Relaxed point defects in YBiO4 (P2/c)

Each is one defect in a periodic cell, named by the atoms that it adds and removes. Nearby atoms may have rearranged, and its site needn't be the most stable one. Unless it was free, the lattice is the bulk crystal's, which may come from another functional.

Bi in place of one O atom (Bi13O47Y12, charge +1), loosely relaxed in r2SCAN:
72
Lattice="5.7394 -5.5092 -5.3808 5.7394 5.5092 -5.3808 4.2736 0 10.9626" pbc="T T T"
O 9.767 -0.268 -8.348
O 12.187 0.32 -7.673
Bi 8.374 1.534 -6.831
O 9.817 0.493 -5.748
O 7.147 2.567 -5.518
O 7.056 -3.018 -5.417
O 9.588 -2.365 -5.331
O 7.112 -0.221 -5.022
O 12.07 -0.06 -4.977
Y 5.546 -4.254 -4.123
Y 5.634 1.364 -4.077
Bi 8.171 -1.639 -3.96
Bi 8.259 3.928 -4.038
Y 10.624 1.121 -3.591
O 4.143 -0.163 -3.073
O 9.267 -0.332 -2.793
O 6.828 3.076 -2.808
O 9.596 -2.937 -2.743
O 6.717 -2.399 -2.703
O 4.188 2.489 -2.626
O 9.342 2.535 -2.502
O 4.316 -3.07 -2.371
O 6.656 0.457 -2.28
O 11.816 0.201 -2.05
Bi 8.557 -4.332 -1.504
Y 5.222 -0.95 -1.39
Bi 2.725 1.677 -1.36
Y 5.336 4.077 -1.375
Y 10.59 -1.438 -1.175
Bi 8.025 1.523 -1.199
Bi 5.853 -3.77 -0.852
O 3.915 0.424 -0.249
O 9.089 0.097 -0.12
O 14.35 0.212 -0.075
O 6.534 2.487 -0.102
O 12.053 2.462 -0.121
O 9.259 2.778 0.087
O 4.073 -2.384 0.249
O 9.026 -2.658 0.252
O 6.431 -0.455 0.413
O 1.217 -0.304 0.419
O 11.556 -0.442 0.604
Y 5.27 1.332 1.388
Y 10.413 1.323 1.413
Bi 7.845 4.069 1.385
Bi 13.001 -1.594 1.451
Bi 7.877 -1.419 1.502
O 6.434 -2.725 2.411
O 3.725 -0.267 2.482
O 8.967 -0.105 2.588
O 8.85 -5.458 2.689
O 11.768 2.991 2.683
O 11.633 -2.465 2.824
O 6.454 2.899 2.777
O 8.992 -2.804 3.021
O 9.113 2.574 2.978
O 6.302 0.186 3.147
O 11.345 0.333 3.236
Bi 7.62 -4.102 3.949
Y 5.007 -1.463 4.137
Bi 7.584 1.579 4.062
Y 10.135 4.267 4.209
Y 10.151 -1.255 4.281
O 8.683 0.276 5.246
O 3.714 -0.017 5.311
O 6.147 2.415 5.456
O 8.731 3.023 5.646
O 8.87 -2.466 5.799
O 5.925 -0.399 5.947
Bi 7.356 -1.506 6.755
Y 4.669 1.31 6.932
O 5.732 0.361 8.691

Bi in place of one O atom (Bi13O47Y12, charge +3), loosely relaxed in r2SCAN:
72
Lattice="5.7394 -5.5092 -5.3808 5.7394 5.5092 -5.3808 4.2736 0 10.9626" pbc="T T T"
O 10.042 -0.295 -8.409
Y 10.807 -1.507 -6.687
Bi 8.473 1.425 -6.655
O 9.932 0.316 -5.742
O 7.093 2.571 -5.567
O 6.985 -2.946 -5.525
O 9.553 -2.578 -5.218
O 7.205 -0.183 -5.152
O 12.243 -0.44 -4.887
Bi 8.251 4.011 -4.254
Y 5.468 -4.099 -4.108
Y 5.607 1.368 -4.045
Bi 8.184 -1.541 -3.944
Y 10.886 1.286 -3.929
O 4.334 -0.352 -3.093
O 6.703 3.266 -3.03
O 9.361 -0.156 -2.888
O 6.706 -2.537 -2.839
O 9.397 -2.842 -2.607
O 4.068 -3.032 -2.525
O 6.679 0.147 -2.458
O 4.075 2.408 -2.544
O 12.164 0.183 -2.279
O 9.218 2.567 -2.209
Y 5.327 -1.357 -1.313
Bi 7.962 1.094 -1.252
Bi 2.661 1.513 -1.268
Bi 8.023 -3.777 -1.25
Y 10.645 -1.324 -1.227
Bi 7.995 4.222 -1.147
O 6.53 2.405 -0.394
O 3.905 0.163 -0.27
O 9.465 0.311 -0.213
O 14.465 0.327 -0.19
O 6.546 -2.862 0.126
O 11.79 2.529 0.056
O 3.94 -2.624 0.202
O 9.161 -2.511 0.168
O 6.706 -0.182 0.283
O 1.239 -0.089 0.393
O 11.78 -0.245 0.477
O 8.981 3.157 0.477
Y 5.14 1.309 1.373
Bi 7.744 -1.589 1.466
Bi 12.971 -1.503 1.536
Y 10.344 1.365 1.545
Bi 7.7 4.092 1.936
O 3.733 -0.38 2.41
O 9.014 -0.314 2.432
O 6.324 -2.556 2.734
O 11.57 -2.5 2.718
O 6.225 2.925 2.662
O 11.493 3.045 2.728
O 8.893 -2.987 2.911
O 6.363 0.285 3.053
O 11.566 0.261 3.135
O 8.846 2.573 3.093
Bi 7.497 -3.894 4.206
Y 10.144 -1.294 4.167
Y 5.218 -1.231 4.18
Bi 7.503 1.488 4.301
Y 10.133 4.249 4.273
O 3.738 0.252 5.078
O 8.999 0.398 5.108
O 6.062 2.531 5.357
O 8.607 -2.464 5.655
O 8.634 3.027 5.732
O 6.32 -0.142 5.803
Y 4.694 1.315 6.842
Bi 7.236 -1.553 7.007
O 3.413 -0.198 7.926
O 5.846 0.228 8.562

Bi in place of one O atom (Bi13O47Y12, charge +5), loosely relaxed in r2SCAN:
72
Lattice="5.7394 -5.5092 -5.3808 5.7394 5.5092 -5.3808 4.2736 0 10.9626" pbc="T T T"
O 9.91 -0.259 -8.349
Bi 8.446 1.592 -6.789
O 9.88 0.449 -5.683
O 7.107 2.553 -5.512
O 7.055 -2.98 -5.406
O 9.621 -2.427 -5.279
O 7.066 -0.229 -5.006
O 12.098 -0.271 -4.829
Y 5.574 -4.251 -4.084
Y 5.589 1.349 -4.089
Bi 8.198 -1.598 -4.016
Bi 8.205 3.894 -4.036
Y 10.611 1.084 -3.483
O 4.127 -0.189 -3.125
O 6.806 3.031 -2.78
O 9.773 -2.955 -2.659
O 9.234 -0.37 -2.736
O 7.077 -2.662 -2.572
O 4.15 2.505 -2.608
O 9.336 2.556 -2.443
O 4.506 -3.119 -2.264
O 6.621 0.413 -2.299
O 6.679 -5.16 -2.112
O 11.877 0.198 -2.017
Bi 8.576 -4.219 -1.702
Y 5.156 -0.956 -1.409
Bi 2.67 1.654 -1.381
Y 5.332 4.058 -1.329
Bi 7.971 1.514 -1.239
Y 10.574 -1.362 -1.079
Bi 5.855 -3.777 -0.68
O 3.914 0.428 -0.305
O 14.472 0.246 -0.156
O 9.192 0.284 -0.154
O 11.945 2.533 -0.132
O 6.605 2.533 -0.047
O 8.813 -2.683 0.136
O 3.984 -2.434 0.202
O 9.194 2.991 0.217
O 6.455 -0.473 0.341
O 1.221 -0.295 0.44
O 11.701 -0.352 0.601
Y 5.282 1.293 1.301
Bi 7.808 3.979 1.429
Y 10.33 -4.163 1.511
Bi 13.026 -1.573 1.524
Y 10.465 1.362 1.455
Bi 7.782 -1.426 1.568
O 6.338 -2.685 2.437
O 3.689 -0.22 2.405
O 9.156 -0.266 2.463
O 8.846 5.369 2.539
O 6.453 2.985 2.676
O 11.888 3.009 2.696
O 11.59 -2.47 2.788
O 9.041 2.556 2.94
O 8.926 -2.891 3.009
O 6.428 0.178 3.036
O 11.422 0.355 3.285
Bi 7.574 -4.056 4.074
Y 4.964 -1.399 4.074
Bi 7.534 1.63 4.107
Y 10.161 4.245 4.192
Y 10.142 -1.276 4.262
O 3.529 0.135 5.154
O 8.575 0.211 5.214
O 6.047 2.439 5.391
O 8.656 2.997 5.621
O 8.783 -2.519 5.803
O 5.774 -0.346 5.894
Bi 7.289 -1.409 6.648
O 5.673 0.37 8.644

Bi in place of one O atom (Bi13O47Y12, charge +7), loosely relaxed in r2SCAN:
72
Lattice="5.7394 -5.5092 -5.3808 5.7394 5.5092 -5.3808 4.2736 0 10.9626" pbc="T T T"
O 9.809 -0.226 -8.344
Bi 8.47 1.418 -6.806
Y 10.733 -1.311 -6.657
O 9.616 0.218 -5.562
O 7.128 -3.092 -5.46
O 7.247 2.491 -5.435
O 9.692 -2.631 -5.213
O 6.95 -0.375 -5.088
O 12.336 -0.542 -4.96
Y 5.538 1.189 -4.182
Bi 8.214 -1.607 -4.093
Y 5.596 -4.241 -3.986
Y 10.918 1.194 -3.982
O 4.163 -0.299 -3.022
O 9.279 -0.258 -2.858
O 6.848 -2.555 -2.737
O 9.466 -2.982 -2.602
O 4.226 2.489 -2.605
O 4.178 -3.058 -2.506
O 6.517 0.208 -2.465
O 8.66 2.687 -2.546
O 12.21 0.13 -2.326
O 6.802 -5.287 -2.062
Y 5.326 -1.374 -1.375
Bi 7.936 0.983 -1.351
Bi 2.783 1.54 -1.407
Bi 8.05 -3.61 -1.273
Y 10.676 -1.324 -1.237
Bi 7.997 4.246 -1.167
O 6.646 2.609 -0.79
O 9.639 0.562 -0.426
O 3.83 0.106 -0.197
O 14.514 0.181 -0.105
O 6.599 -3.02 0.04
O 11.858 2.511 0.025
O 4.187 -2.616 0.201
O 9.158 -2.409 0.169
O 6.745 -0.187 0.225
O 11.822 -0.233 0.431
O 9.078 3.293 0.356
O 1.027 -0.524 0.671
Bi 2.76 -1.466 0.982
Y 5.124 1.236 1.426
Bi 7.71 -1.599 1.533
Bi 13.004 -1.549 1.451
Y 10.372 1.341 1.528
Bi 7.747 4.085 1.952
O 9.072 -0.352 2.354
O 3.715 -0.429 2.548
O 6.215 -2.593 2.649
O 6.256 2.878 2.609
O 11.65 -2.555 2.724
O 11.608 2.958 2.766
O 8.818 -3.026 2.924
O 6.401 0.202 3.029
O 8.879 2.526 3.017
O 11.39 0.262 3.222
Y 10.12 -1.397 4.156
Y 5.259 -1.282 4.188
Bi 7.498 1.486 4.231
Bi 7.555 -4.04 4.288
Y 10.198 4.146 4.29
O 3.454 0.357 5.004
O 8.762 0.181 5.114
O 6.064 2.499 5.341
O 8.692 -2.598 5.715
O 8.663 2.923 5.673
O 6.128 -0.219 5.89
Bi 7.273 -1.612 6.925
Y 4.701 1.316 6.905
O 3.464 -0.235 7.951
O 5.762 0.26 8.7

Bi in place of one O atom (Bi13O47Y12, charge -1), loosely relaxed in r2SCAN:
72
Lattice="5.7394 -5.5092 -5.3808 5.7394 5.5092 -5.3808 4.2736 0 10.9626" pbc="T T T"
O 10.607 -0.422 -8.447
Bi 8.426 1.423 -6.599
O 9.849 0.174 -5.786
O 7.013 2.557 -5.579
O 6.978 -2.814 -5.409
O 9.521 -2.641 -5.153
O 7.169 -0.132 -5.142
O 12.267 -0.42 -4.984
Y 5.469 -4.09 -4.128
Y 5.568 1.294 -4.032
Y 10.885 1.286 -4.034
Bi 8.15 -1.511 -3.926
O 4.422 -0.467 -3.143
O 9.39 -0.07 -2.977
O 6.707 -2.628 -2.792
O 6.783 2.708 -2.728
O 3.98 -3.098 -2.59
O 9.381 -2.696 -2.54
O 6.758 -0.06 -2.432
O 12.159 0.208 -2.406
O 4.058 2.281 -2.45
O 9.386 2.656 -2.133
Bi 7.869 1.292 -1.419
Y 5.312 -1.436 -1.294
Y 5.122 3.846 -1.269
Bi 8.119 4.336 -1.251
Bi 8.057 -3.728 -1.234
Y 10.604 -1.185 -1.216
Bi 2.534 1.475 -1.224
O 3.904 0.12 -0.269
O 9.214 0.347 -0.249
O 14.451 0.307 -0.211
O 6.543 2.358 -0.143
O 6.563 -2.905 0.112
O 3.935 -2.734 0.066
O 1.264 0.108 0.132
O 11.692 2.728 0.082
O 9.152 -2.482 0.214
O 11.822 0.105 0.258
O 6.516 -0.29 0.38
O 8.97 3.234 0.424
Bi 2.594 -1.377 1.078
Y 5.164 1.317 1.419
Bi 7.704 -1.572 1.5
Y 10.292 1.383 1.466
Bi 12.999 -1.349 1.605
Bi 7.668 4.087 1.861
O 9.217 -0.438 2.31
O 3.909 -0.183 2.547
O 9.164 5.26 2.523
O 6.233 -2.521 2.704
O 6.165 3.018 2.699
O 11.423 2.964 2.736
O 11.488 -2.707 2.914
O 8.753 -3.023 2.964
O 6.589 0.33 3.034
O 8.785 2.562 3.015
O 11.638 0.21 3.083
Y 5.302 -1.076 4.137
Y 10.11 -1.348 4.179
Bi 7.332 -3.949 4.321
Y 10.108 4.215 4.26
Bi 7.515 1.594 4.41
O 9.006 0.368 5.038
O 3.751 0.264 5.152
O 5.978 2.629 5.36
O 8.51 -2.484 5.659
O 8.644 2.956 5.703
O 6.376 -0.002 5.802
Y 4.683 1.344 6.909
Bi 7.144 -1.521 7.054
O 5.971 0.05 8.454

Bi in place of one O atom (Bi13O47Y12, charge -3), loosely relaxed in r2SCAN:
72
Lattice="5.7394 -5.5092 -5.3808 5.7394 5.5092 -5.3808 4.2736 0 10.9626" pbc="T T T"
O 9.74 -0.15 -8.279
Y 11.085 -1.287 -6.686
Bi 8.653 1.417 -6.71
O 7.237 2.53 -5.607
O 7.072 -2.968 -5.451
O 9.473 0.001 -5.436
O 9.646 -2.549 -5.338
O 6.878 -0.289 -4.883
O 12.139 0.117 -4.925
Bi 8.316 3.996 -4.168
Y 5.676 1.499 -4.081
Y 5.504 -4.097 -4.043
Bi 8.189 -1.634 -4.034
Y 10.552 0.938 -3.552
O 4.071 0 -3.124
O 9.514 -2.996 -2.832
O 6.698 -2.331 -2.709
O 9.213 -0.456 -2.677
O 4.03 -2.823 -2.593
O 4.235 2.621 -2.604
O 6.954 3.268 -2.61
O 9.449 2.416 -2.419
O 6.644 0.579 -2.297
O 11.927 -0.043 -2.084
O 6.08 -4.805 -2.018
Y 5.229 -0.918 -1.567
Bi 2.752 1.715 -1.423
Y 10.56 -1.565 -1.154
Bi 7.987 1.645 -1.177
Bi 6.43 -3.424 -0.427
O 3.761 0.282 -0.316
O 9.05 0.161 -0.123
O 12.04 2.401 -0.073
O 4.378 -2.951 -0.021
O 9.232 -2.922 0.024
O 14.238 0.295 -0.023
O 6.501 2.563 -0.047
O 9.234 2.79 0.182
O 6.244 -0.41 0.27
O 1.021 -0.213 0.566
O 11.44 -0.473 0.656
Y 5.22 1.27 1.285
Bi 13.041 -1.492 1.427
Bi 7.885 -1.258 1.49
Y 10.439 1.392 1.497
Bi 7.837 4.063 1.514
O 6.363 -2.959 2.47
O 4.004 -0.29 2.531
O 11.467 3.222 2.551
O 8.931 -5.44 2.711
O 9.069 0.08 2.669
O 11.669 -2.408 2.805
O 6.328 2.654 2.794
O 6.497 -0.051 3.022
O 9.051 -2.832 3.083
O 9.009 2.719 3.067
O 11.445 0.453 3.316
Bi 2.904 0.973 3.776
Bi 7.584 -4.098 3.882
Bi 7.605 1.45 4.002
Y 5.061 -1.567 4.155
Y 10.137 -1.187 4.264
Y 10.165 4.333 4.273
O 8.825 0.433 5.264
O 3.718 -0.164 5.359
O 6.328 2.458 5.47
O 6.141 -0.253 5.74
O 8.822 -2.328 5.775
O 8.884 3.185 5.78
Bi 7.286 -1.498 6.838
Y 4.69 1.296 6.85
O 5.736 0.404 8.67

Bi in place of one O atom (Bi13O47Y12, charge +2, atomic moments summing to 0.9 μB), loosely relaxed in r2SCAN:
72
Lattice="5.7394 -5.5092 -5.3808 5.7394 5.5092 -5.3808 4.2736 0 10.9626" pbc="T T T"
O 9.757 -0.251 -8.351
O 12.206 0.312 -7.651
Bi 8.406 1.506 -6.825
O 9.867 0.469 -5.733
O 7.165 2.552 -5.523
O 7.049 -3.017 -5.412
O 9.58 -2.376 -5.342
O 7.116 -0.228 -5.022
O 12.1 -0.148 -4.93
Y 5.549 -4.256 -4.113
Y 5.631 1.356 -4.085
Bi 8.177 -1.642 -3.959
Bi 8.258 3.917 -4.043
Y 10.621 1.128 -3.583
O 4.133 -0.163 -3.076
O 9.249 -0.317 -2.787
O 6.839 3.059 -2.807
O 9.635 -2.92 -2.746
O 6.736 -2.414 -2.684
O 14.566 -0.016 -2.733
O 4.177 2.495 -2.638
O 9.362 2.535 -2.448
O 4.361 -3.084 -2.326
O 6.633 0.458 -2.276
O 11.818 0.212 -2.048
Bi 8.574 -4.334 -1.545
Y 5.208 -0.953 -1.393
Bi 2.709 1.678 -1.37
Y 5.329 4.073 -1.381
Y 10.575 -1.411 -1.169
Bi 8.01 1.52 -1.206
Bi 5.885 -3.768 -0.839
O 3.909 0.426 -0.265
O 9.12 0.147 -0.123
O 14.383 0.218 -0.107
O 6.562 2.525 -0.086
O 12.017 2.47 -0.12
O 9.001 -2.64 0.242
O 9.22 2.831 0.157
O 4.082 -2.411 0.273
O 6.446 -0.443 0.398
O 1.215 -0.313 0.428
O 11.578 -0.429 0.604
Y 5.261 1.341 1.357
Y 10.436 1.327 1.43
Bi 7.852 4.054 1.377
Bi 13.002 -1.599 1.455
Bi 7.865 -1.422 1.507
O 6.427 -2.704 2.431
O 3.737 -0.272 2.459
O 8.969 -0.122 2.591
O 6.485 2.955 2.709
O 11.811 2.978 2.693
O 11.62 -2.468 2.807
O 8.994 -2.851 3.026
O 9.102 2.587 2.958
O 6.282 0.234 3.141
O 11.33 0.34 3.262
Bi 7.601 -4.093 3.971
Y 5.005 -1.44 4.136
Bi 7.588 1.591 4.059
Y 10.158 4.253 4.207
Y 10.142 -1.27 4.286
O 8.662 0.263 5.244
O 3.659 -0.031 5.312
O 6.126 2.424 5.412
O 8.723 3.016 5.635
O 8.841 -2.482 5.803
O 5.893 -0.394 5.95
Bi 7.342 -1.485 6.743
Y 4.653 1.313 6.91
O 5.702 0.369 8.683

Bi in place of one O atom (Bi13O47Y12, charge +4, atomic moments summing to 0.9 μB), loosely relaxed in r2SCAN:
72
Lattice="5.7394 -5.5092 -5.3808 5.7394 5.5092 -5.3808 4.2736 0 10.9626" pbc="T T T"
O 9.852 -0.256 -8.364
Bi 8.436 1.547 -6.795
O 9.902 0.445 -5.71
O 7.136 2.555 -5.52
O 7.051 -2.998 -5.412
O 9.598 -2.404 -5.314
O 7.089 -0.224 -5.012
O 12.121 -0.255 -4.863
Y 5.563 -4.244 -4.099
Y 5.606 1.353 -4.092
Bi 8.176 -1.623 -3.986
Bi 8.231 3.907 -4.044
Y 10.603 1.116 -3.541
O 4.126 -0.175 -3.096
O 9.223 -0.327 -2.761
O 6.826 3.043 -2.802
O 9.678 -2.923 -2.725
O 6.868 -2.499 -2.621
O 4.153 2.502 -2.628
O 9.356 2.545 -2.412
O 4.443 -3.114 -2.276
O 6.604 0.459 -2.28
O 6.59 -5.18 -2.2
O 11.835 0.217 -2.036
Bi 8.597 -4.308 -1.639
Y 5.196 -0.965 -1.412
Bi 2.685 1.658 -1.374
Y 5.328 4.058 -1.363
Bi 7.991 1.504 -1.224
Y 10.56 -1.373 -1.121
Bi 5.891 -3.774 -0.764
O 3.918 0.421 -0.294
O 14.447 0.24 -0.152
O 9.181 0.242 -0.136
O 6.608 2.548 -0.061
O 11.978 2.506 -0.122
O 8.912 -2.641 0.211
O 9.203 2.931 0.235
O 4.033 -2.448 0.256
O 6.472 -0.442 0.358
O 1.229 -0.295 0.428
O 11.656 -0.384 0.594
Y 5.268 1.319 1.31
Bi 7.827 3.999 1.397
Bi 13.011 -1.588 1.498
Bi 7.818 -1.425 1.546
Y 10.466 1.343 1.458
O 6.376 -2.685 2.44
O 3.74 -0.263 2.42
O 9.069 -0.201 2.537
O 8.818 5.385 2.572
O 6.471 2.993 2.66
O 11.865 2.991 2.698
O 11.596 -2.474 2.788
O 9.063 2.574 2.947
O 8.957 -2.896 3.03
O 6.353 0.225 3.082
O 11.385 0.345 3.285
Bi 7.574 -4.078 4.03
Y 4.999 -1.425 4.1
Bi 7.557 1.621 4.089
Y 10.169 4.245 4.197
Y 10.143 -1.278 4.28
O 8.596 0.23 5.233
O 3.569 0.018 5.257
O 6.064 2.434 5.376
O 8.676 3.002 5.619
O 8.808 -2.493 5.817
O 5.812 -0.37 5.925
Bi 7.31 -1.432 6.692
Y 4.615 1.337 6.903
O 5.679 0.37 8.657

Bi in place of one O atom (Bi13O47Y12, charge -2, atomic moments summing to 0.9 μB), loosely relaxed in r2SCAN:
72
Lattice="5.7394 -5.5092 -5.3808 5.7394 5.5092 -5.3808 4.2736 0 10.9626" pbc="T T T"
O 9.771 -0.156 -8.259
Y 11.107 -1.309 -6.675
Bi 8.654 1.385 -6.707
O 7.222 2.516 -5.626
O 7.1 -2.997 -5.441
O 9.478 -0.042 -5.44
O 9.669 -2.584 -5.317
O 6.895 -0.284 -4.87
O 12.131 0.073 -4.918
Bi 8.331 3.974 -4.209
Y 5.672 1.482 -4.078
Y 5.519 -4.116 -4.037
Bi 8.203 -1.644 -4.038
Y 10.532 0.919 -3.572
O 4.072 -0.016 -3.13
O 9.568 -2.972 -2.797
O 6.72 -2.36 -2.716
O 9.166 -0.426 -2.659
O 3.998 -2.842 -2.614
O 4.25 2.624 -2.611
O 6.992 3.229 -2.611
O 9.518 2.44 -2.432
O 6.602 0.584 -2.243
O 11.871 0.012 -2.065
O 6.173 -4.861 -2.034
Y 5.238 -0.972 -1.596
Bi 2.786 1.693 -1.422
Bi 8.011 1.681 -1.222
Y 10.517 -1.502 -1.115
Bi 6.453 -3.448 -0.379
O 3.809 0.256 -0.314
O 8.993 0.203 -0.08
O 12.037 2.447 -0.129
O 4.367 -2.998 -0.048
O 14.232 0.282 -0.009
O 6.533 2.53 -0.018
O 9.245 2.858 0.139
O 9.066 -2.733 0.191
O 6.233 -0.592 0.332
O 11.459 -0.418 0.641
O 0.995 -0.273 0.557
Y 5.257 1.26 1.308
Bi 13.02 -1.457 1.448
Bi 7.908 -1.275 1.529
Y 10.419 1.418 1.484
Bi 7.817 4.02 1.533
O 6.447 -2.944 2.328
O 3.977 -0.28 2.506
O 11.417 3.268 2.489
O 9.162 -0.037 2.635
O 8.904 -5.447 2.723
O 11.683 -2.408 2.826
O 6.339 2.726 2.833
O 6.525 0.025 3.005
O 8.999 2.64 3.037
O 9.023 -2.81 3.07
O 11.457 0.446 3.285
Bi 2.873 0.985 3.71
Bi 7.584 -4.104 3.888
Bi 7.548 1.519 4.118
Y 5.058 -1.494 4.16
Y 10.168 -1.21 4.285
Y 10.156 4.303 4.256
O 8.86 0.431 5.22
O 3.775 -0.031 5.318
O 6.181 2.488 5.488
O 6.198 -0.197 5.723
O 8.758 3.115 5.703
O 8.839 -2.346 5.779
Bi 7.288 -1.506 6.815
Y 4.668 1.332 6.893
O 5.718 0.417 8.688

Bi in place of one Y atom (Bi13O48Y11, charge +2), relaxed in r2SCAN:
72
Lattice="5.7394 -5.5092 -5.3808 5.7394 5.5092 -5.3808 4.2736 0 10.9626" pbc="T T T"
O 10.054 -0.301 -8.496
Y 11.093 -1.317 -6.662
Bi 8.488 1.556 -6.706
O 9.744 0.287 -5.715
O 7.079 2.514 -5.456
O 6.992 -3.115 -5.427
O 9.57 -2.51 -5.256
O 6.993 -0.309 -5.022
O 12.276 -0.296 -4.973
Bi 5.615 -4.216 -4.018
Bi 8.235 -1.531 -3.964
Y 5.617 1.288 -4.018
Y 10.881 1.289 -3.977
Bi 8.252 3.897 -3.979
O 4.242 -0.311 -3.018
O 9.556 -0.323 -3.002
O 6.76 -2.518 -2.836
O 6.827 3.02 -2.718
O 4.239 -3.116 -2.613
O 4.152 2.512 -2.584
O 9.361 -2.98 -2.495
O 9.406 2.493 -2.533
O 6.65 -5.119 -2.297
O 6.794 0.277 -2.293
O 11.996 0.3 -2.21
Y 5.381 -1.281 -1.293
Bi 2.745 1.558 -1.331
Bi 7.996 1.583 -1.254
Bi 8.006 -3.94 -1.231
Y 10.623 -1.293 -1.213
O 3.98 0.293 -0.306
O 9.265 0.315 -0.263
O 14.592 0.389 -0.156
O 6.581 -2.985 -0.064
O 6.562 2.498 -0.014
O 11.882 2.529 0.038
O 3.911 -2.508 0.105
O 9.165 3.008 0.214
O 9.164 -2.507 0.252
O 1.175 -0.302 0.46
O 6.481 -0.297 0.458
O 11.805 -0.291 0.505
Y 5.111 1.29 1.44
Bi 12.993 -1.611 1.524
Bi 7.754 -1.541 1.462
Y 10.395 1.29 1.486
Bi 7.753 3.931 1.464
O 3.699 -0.291 2.419
O 9.023 -0.296 2.468
O 8.971 5.213 2.515
O 6.345 -2.507 2.675
O 6.341 3.008 2.713
O 11.594 -2.507 2.818
O 11.676 3 2.801
O 8.941 2.499 2.938
O 8.925 -2.984 2.986
O 6.239 0.315 3.189
O 11.525 0.294 3.232
Y 4.881 -1.293 4.136
Bi 7.5 -3.939 4.156
Y 10.126 -1.281 4.217
Bi 7.51 1.582 4.178
Y 10.151 4.193 4.206
O 3.511 0.299 5.136
O 8.715 0.279 5.219
O 6.099 2.494 5.455
O 8.681 3.019 5.647
O 8.747 -2.517 5.76
O 5.954 -0.32 5.924
Bi 7.271 -1.532 6.889
Y 4.626 1.289 6.903
O 5.763 0.288 8.642

One O vacancy (Bi24O95Y24, charge +2), relaxed in r2SCAN:
143
Lattice="-6.228 0 10.8286 -4.7622 11.0184 -5.5148 -4.7622 -11.0184 -5.5148" pbc="T T T"
O -8.424 -2.457 -8.384
O -8.342 2.97 -8.278
O -8.684 0.391 -7.837
Bi -7.056 1.379 -7.153
Bi -7.253 -3.886 -6.919
Y -9.919 -1.306 -6.929
O -5.982 -5.16 -5.95
O -11.295 0.264 -5.957
O -5.904 0.278 -5.899
O -6.073 5.773 -5.863
O -8.678 -2.971 -5.66
O -6.094 -7.995 -5.452
O -6.601 2.852 -5.525
O -6.087 8.508 -5.45
O -6.098 -2.465 -5.45
O -8.87 5.013 -5.265
O -8.715 -0.206 -5.215
Y -4.925 -9.729 -4.178
Bi -7.53 -7.1 -4.219
Y -10.136 -4.221 -4.228
Y -4.885 -4.19 -4.187
Bi -7.522 -1.552 -4.195
Y -10.238 1.176 -4.152
Y -4.842 6.833 -4.174
Y -4.904 1.293 -4.136
Bi -7.535 4.082 -4.059
O -6.289 -5.788 -3.249
O -11.54 -0.357 -3.223
O -6.295 -0.269 -3.16
O -6.089 5.184 -3.211
O -6.276 10.696 -3.179
O -8.949 2.891 -3.118
O -8.937 -2.492 -2.96
O -3.654 -2.494 -2.878
O -3.667 3.011 -2.883
O -11.6 -3.028 -2.778
O -11.595 2.454 -2.771
O -6.336 -8.507 -2.743
O -6.349 -2.991 -2.74
O -6.345 2.562 -2.697
O -6.33 7.989 -2.72
O -8.82 5.667 -2.607
O -9.026 -5.199 -2.474
O -3.786 -5.183 -2.434
O -9.036 0.265 -2.444
O -3.785 0.321 -2.4
O -3.727 5.85 -2.409
Y -5.201 -6.74 -1.561
Bi -7.729 -9.466 -1.491
Bi -7.762 -3.924 -1.5
Y -10.388 -1.322 -1.478
Bi -7.726 1.526 -1.506
Bi -13.024 1.568 -1.51
Y -10.372 4.173 -1.534
Bi -7.75 7.065 -1.482
Bi -2.491 -3.951 -1.431
Y -5.119 -1.311 -1.439
Bi -2.495 1.569 -1.422
Y -5.083 4.215 -1.409
O -11.749 -5.209 -0.526
O -6.52 -5.213 -0.504
O -11.77 0.292 -0.498
O -6.499 0.283 -0.457
O -6.49 5.804 -0.478
O -1.258 0.305 -0.398
O -9.146 2.487 -0.303
O -9.179 7.96 -0.252
O -9.11 -8.539 -0.204
O -9.16 -3.029 -0.228
O -3.903 2.48 -0.151
O -3.902 -3.081 -0.148
O -11.834 3.014 -0.08
O -6.474 -8.07 -0.016
O -11.809 -2.498 -0.035
O -6.573 -2.531 -0.008
O -6.562 2.99 0.012
O -6.601 8.501 0.014
O -14.523 -0.311 0.216
O -9.242 5.178 0.21
O -9.243 -5.862 0.257
O -4.014 -0.359 0.327
O -9.261 -0.343 0.267
O -3.993 5.216 0.313
Bi -7.963 -7.139 1.225
Y -5.385 -4.268 1.248
Y -10.601 -4.236 1.221
Bi -13.237 -1.585 1.167
Bi -7.976 -1.603 1.241
Y -10.557 1.309 1.17
Bi -13.244 3.936 1.182
Bi -7.967 3.933 1.233
Y -10.624 6.775 1.201
Bi -2.746 -1.616 1.323
Y -5.378 1.269 1.296
Bi -8.022 9.406 1.254
O -6.71 -5.869 2.23
O -11.984 -5.819 2.179
O -12.025 5.22 2.203
O -6.732 -0.341 2.254
O -12.169 -0.174 2.29
O -6.746 5.204 2.264
O -9.389 -8.019 2.512
O -9.386 -2.505 2.494
O -9.388 3.025 2.47
O -9.425 8.489 2.493
O -12.066 -2.963 2.642
O -4.159 -2.564 2.573
O -11.948 2.53 2.62
O -4.153 2.998 2.573
O -6.808 -3.06 2.715
O -6.824 2.481 2.74
O -9.51 -10.714 2.992
O -9.489 -5.204 2.975
O -9.513 0.323 2.965
O -4.244 0.29 3.048
O -9.528 5.801 2.972
Y -10.863 -6.794 3.931
Y -10.808 -1.311 3.947
Y -10.882 4.236 3.934
Y -10.87 9.723 3.948
Bi -8.227 -3.949 3.973
Y -5.627 -1.307 4.006
Bi -8.266 1.59 3.987
Y -5.614 4.207 4.01
Bi -8.245 7.049 3.961
O -6.958 -5.227 4.95
O -7.004 0.308 4.98
O -9.642 -3.012 5.214
O -9.737 2.517 5.207
O -9.625 8.01 5.217
O -9.657 -8.518 5.276
O -7.068 -2.517 5.45
O -7.11 2.996 5.442
O -9.748 -5.826 5.703
O -9.739 -0.31 5.715
O -9.754 5.199 5.684
O -4.522 -0.349 5.779
Bi -8.47 -1.578 6.697
Y -5.864 1.279 6.739
Bi -8.493 3.947 6.702
O -7.232 -0.312 7.718
O -7.3 -3.024 8.178
O -7.312 2.5 8.172
